Relaxed crystal structures

Mn4Si3 (Cmcm), relaxed in r2SCAN:
{"group": "Cmcm", "cell": {"a": 4.148, "b": 18.709, "c": 4.147}, "sites": [["Mn", "4c", 0, 0.096, 0.25], ["Mn", "4c", 0, 0.25, 0.25], ["Mn", "4c", 0, 0.4043, 0.25], ["Mn", "4c", 0, 0.675, 0.25], ["Si", "4c", 0, 0.5384, 0.25], ["Si", "4c", 0, 0.8281, 0.25], ["Si", "4c", 0, 0.9634, 0.25]]}

Mn4Si3 (R-3), relaxed in r2SCAN:
{"group": "R-3", "cell": {"a": 9.725, "c": 6.41}, "sites": [["Mn", "3a", 0, 0, 0], ["Mn", "3b", 0, 0, 0.5], ["Mn", "18f", 0.0863, 0.3101, 0.1524], ["Si", "18f", 0.0502, 0.21, 0.7682]]}

Mn4Si3 (R-3), no spin, relaxed in r2SCAN:
{"group": "R-3", "cell": {"a": 10.357, "c": 4.78}, "sites": [["Mn", "3a", 0, 0, 0], ["Mn", "3b", 0, 0, 0.5], ["Mn", "18f", 0.0481, 0.24, 0.169], ["Si", "18f", 0.0483, 0.2368, 0.6713]]}

Mn4Si3 (I-43d), relaxed in r2SCAN:
{"group": "I-43d", "cell": {"a": 7.201}, "sites": [["Mn", "16c", 0.0777, 0.0777, 0.0777], ["Si", "12a", 0.375, 0, 0.25]]}

Mn4Si3 (P-31m), relaxed in r2SCAN:
{"group": "P-31m", "cell": {"a": 7.128, "c": 9.877}, "sites": [["Mn", "6k", 0.2794, 0, 0.1236], ["Mn", "6k", 0.7353, 0, 0.386], ["Mn", "2c", "1/3", "2/3", 0], ["Mn", "2d", "1/3", "2/3", 0.5], ["Mn", "4h", "1/3", "2/3", 0.2507], ["Si", "6k", 0.6102, 0, 0.1281], ["Si", "6k", 0.395, 0, 0.3743], ["Si", "1a", 0, 0, 0], ["Si", "2e", 0, 0, 0.251]]}

Mn4Si3 (P2/m), relaxed in r2SCAN:
{"group": "P2/m", "cell": {"a": 7.126, "b": 27.712, "c": 4.832, "beta": 89.98}, "sites": [["Si", "1a", 0, 0, 0], ["Mn", "2m", 0.7345, 0, 0.2696], ["Si", "2m", 0.3934, 0, 0.2464], ["Mn", "4o", 0.1276, 0.0571, 0.2799], ["Mn", "2j", 0.5, 0.0723, 0], ["Mn", "2l", 0.5, 0.0727, 0.5], ["Si", "4o", 0.7955, 0.0878, 0.2424], ["Si", "4o", 0.3016, 0.1303, 0.2494], ["Mn", "2i", 0, 0.1437, 0], ["Mn", "2k", 0, 0.1443, 0.5], ["Mn", "4o", 0.6094, 0.1693, 0.2506], ["Mn", "4o", 0.2475, 0.213, 0.2506], ["Si", "4o", 0.9073, 0.2145, 0.2487], ["Si", "2j", 0.5, 0.2515, 0], ["Si", "2l", 0.5, 0.2516, 0.5], ["Si", "4o", 0.0928, 0.288, 0.2502], ["Mn", "4o", 0.7523, 0.2893, 0.25], ["Mn", "4o", 0.391, 0.3335, 0.2498], ["Mn", "2i", 0, 0.3581, 0], ["Mn", "2k", 0, 0.3582, 0.5], ["Si", "4o", 0.7023, 0.3728, 0.25], ["Si", "4o", 0.205, 0.4135, 0.2499], ["Mn", "2j", 0.5, 0.4281, 0], ["Mn", "2l", 0.5, 0.4281, 0.5], ["Mn", "4o", 0.886, 0.4488, 0.2499], ["Mn", "2n", 0.2525, 0.5, 0.25], ["Si", "2n", 0.6033, 0.5, 0.2499]]}

Mn4Si3 (I222), relaxed in r2SCAN:
{"group": "I222", "cell": {"a": 15.808, "b": 7.106, "c": 4.805}, "sites": [["Mn", "8k", 0.1476, 0.1126, 0.2376], ["Mn", "8k", 0.0653, 0.7555, 0.2735], ["Mn", "4e", 0.3116, 0, 0], ["Mn", "4f", 0.3118, 0, 0.5], ["Si", "8k", 0.2859, 0.2975, 0.2442], ["Si", "8k", 0.065, 0.4051, 0.2441], ["Si", "2a", 0, 0, 0]]}

Mn4Si3 (P21/c), relaxed in r2SCAN:
{"group": "P2_1/c", "cell": {"a": 7.049, "b": 4.741, "c": 20.974, "beta": 101.71}, "sites": [["Mn", "4e", 0.0147, 0.1797, 0.288], ["Mn", "4e", 0.0991, 0.2322, 0.1433], ["Mn", "4e", 0.0926, 0.2372, 0.923], ["Mn", "4e", 0.2801, 0.5068, 0.5521], ["Mn", "4e", 0.2842, 0.0086, 0.5465], ["Mn", "4e", 0.3246, 0.7235, 0.9281], ["Mn", "4e", 0.3755, 0.0087, 0.7402], ["Mn", "4e", 0.414, 0.2303, 0.3556], ["Si", "4e", 0.0307, 0.748, 0.9719], ["Si", "4e", 0.1838, 0.6188, 0.3216], ["Si", "4e", 0.23, 0.7208, 0.143], ["Si", "4e", 0.2837, -0.0015, 0.246], ["Si", "4e", 0.4337, 0.2326, 0.971], ["Si", "4e", 0.4556, 0.2275, 0.1504]]}
